Relaxed surfaces of TiZnPt2 (Pmmn)

Miller indices refer to the conventional cell with roughly a = 5.6 Å, b = 4.5 Å, c = 4.7 Å. A slab's termination, or an adsorbate's site, needn't be the most stable one. Unless it was free, the lattice is the bulk crystal's, which may come from another functional.

A (001) slab (8 Pt, 4 Ti and 4 Zn atoms), relaxed in RPBE:
16
Lattice="4.6128 0 0 0 5.6304 0 0 0 22.3802" pbc="T T F"
Pt 0 1.395 7.444
Pt 0 4.235 7.444
Zn 2.306 0 7.595
Ti 2.306 2.815 8.054
Ti 0 0 9.594
Zn 0 2.815 9.776
Pt 2.306 1.4 10.262
Pt 2.306 4.23 10.262
Pt 0 1.415 12.118
Pt 0 4.215 12.118
Zn 2.306 0 12.604
Ti 2.306 2.815 12.786
Ti 0 0 14.326
Zn 0 2.815 14.785
Pt 2.306 1.42 14.936
Pt 2.306 4.21 14.936

A (001) slab with H added as an adsorbate (1 H, 16 Pt, 8 Ti and 8 Zn atoms), relaxed in RPBE with the first 16 atoms held:
33
Lattice="4.6128 5.6304 0 -4.6128 5.6304 0 0 0 22.3802" pbc="T T F"
Pt 0 1.395 6.194
Pt 0 4.235 6.194
Pt 0 7.025 6.194
Pt 0 9.866 6.194
Zn -2.306 5.63 6.345
Zn 2.306 5.63 6.345
Ti -2.306 2.815 6.804
Ti 2.306 2.815 6.804
Ti 0 0 8.344
Ti 0 5.63 8.344
Zn 0 2.815 8.526
Zn 0 8.446 8.526
Pt -2.306 4.23 9.012
Pt 2.306 4.23 9.012
Pt -2.306 7.03 9.012
Pt 2.306 7.03 9.012
Pt 0.007 1.418 10.874
Pt -0.012 4.218 10.867
Pt -0.012 7.043 10.867
Pt 0.007 9.843 10.874
Zn 2.301 5.63 11.338
Zn -2.315 5.63 11.377
Ti 2.311 2.826 11.519
Ti 2.311 8.435 11.519
Ti -0.003 5.63 13.083
Ti 4.589 5.63 13.093
Zn -0.02 2.824 13.514
Zn -0.02 8.436 13.514
Pt 2.288 4.217 13.671
Pt 2.288 7.043 13.671
Pt -2.314 4.176 13.765
Pt -2.314 7.085 13.765
H -3.119 5.63 14.538

A (001) slab with H added as an adsorbate (1 H, 16 Pt, 8 Ti and 8 Zn atoms), relaxed in RPBE with the first 16 atoms held:
33
Lattice="4.6128 5.6304 0 -4.6128 5.6304 0 0 0 22.3802" pbc="T T F"
Pt 0 1.395 6.194
Pt 0 4.235 6.194
Pt 0 7.025 6.194
Pt 0 9.866 6.194
Zn -2.306 5.63 6.345
Zn 2.306 5.63 6.345
Ti -2.306 2.815 6.804
Ti 2.306 2.815 6.804
Ti 0 0 8.344
Ti 0 5.63 8.344
Zn 0 2.815 8.526
Zn 0 8.446 8.526
Pt -2.306 4.23 9.012
Pt 2.306 4.23 9.012
Pt -2.306 7.03 9.012
Pt 2.306 7.03 9.012
Pt 0.01 7.037 10.839
Pt -0.002 1.417 10.888
Pt 0.005 4.21 10.871
Pt 0.01 9.839 10.862
Zn -2.293 5.64 11.343
Zn 2.332 5.634 11.369
Ti -2.301 8.45 11.54
Ti 2.29 8.453 11.518
Ti -4.555 5.643 13.104
Ti 0.034 5.663 13.071
Zn 0.058 8.446 13.508
Zn 0.049 2.864 13.568
Pt -2.28 4.246 13.657
Pt 2.35 4.205 13.686
Pt 2.312 7.044 13.735
Pt -2.243 7.061 13.68
H -0.785 1.181 14.537

A (001) slab with H added as an adsorbate (1 H, 16 Pt, 8 Ti and 8 Zn atoms), relaxed in RPBE with the first 16 atoms held:
33
Lattice="4.6128 5.6304 0 -4.6128 5.6304 0 0 0 22.3802" pbc="T T F"
Pt 0 1.395 6.194
Pt 0 4.235 6.194
Pt 0 7.025 6.194
Pt 0 9.866 6.194
Zn -2.306 5.63 6.345
Zn 2.306 5.63 6.345
Ti -2.306 2.815 6.804
Ti 2.306 2.815 6.804
Ti 0 0 8.344
Ti 0 5.63 8.344
Zn 0 2.815 8.526
Zn 0 8.446 8.526
Pt -2.306 4.23 9.012
Pt 2.306 4.23 9.012
Pt -2.306 7.03 9.012
Pt 2.306 7.03 9.012
Pt -0.008 1.416 10.873
Pt -0.008 4.214 10.873
Pt 0.008 7.047 10.873
Pt 0.008 9.844 10.873
Zn -2.306 5.627 11.342
Zn 2.306 5.634 11.342
Ti 2.306 2.815 11.505
Ti -2.306 2.815 11.558
Ti 0 0 13.083
Ti 0 5.63 13.083
Zn 0.032 2.815 13.43
Zn -0.032 8.446 13.43
Pt 2.306 4.216 13.667
Pt -2.306 7.045 13.667
Pt -2.306 4.235 13.754
Pt 2.306 7.026 13.754
H -2.306 2.815 14.804

A (001) slab with H added as an adsorbate (1 H, 16 Pt, 8 Ti and 8 Zn atoms), relaxed in RPBE with the first 16 atoms held:
33
Lattice="4.6128 5.6304 0 -4.6128 5.6304 0 0 0 22.3802" pbc="T T F"
Pt 0 1.395 6.194
Pt 0 4.235 6.194
Pt 0 7.025 6.194
Pt 0 9.866 6.194
Zn -2.306 5.63 6.345
Zn 2.306 5.63 6.345
Ti -2.306 2.815 6.804
Ti 2.306 2.815 6.804
Ti 0 0 8.344
Ti 0 5.63 8.344
Zn 0 2.815 8.526
Zn 0 8.446 8.526
Pt -2.306 4.23 9.012
Pt 2.306 4.23 9.012
Pt -2.306 7.03 9.012
Pt 2.306 7.03 9.012
Pt 0 1.423 10.851
Pt 0 4.215 10.854
Pt 0 7.046 10.854
Pt 0 9.838 10.851
Zn -2.33 5.63 11.363
Zn 2.33 5.63 11.363
Ti -2.306 2.815 11.559
Ti 2.306 2.815 11.559
Ti 0 5.63 13.045
Ti 0 0 13.152
Zn 0 2.814 13.659
Pt -2.293 4.211 13.689
Pt 2.293 4.211 13.689
Pt -2.293 7.05 13.689
Pt 2.293 7.05 13.689
Zn 0 8.447 13.659
H 0 0 14.928
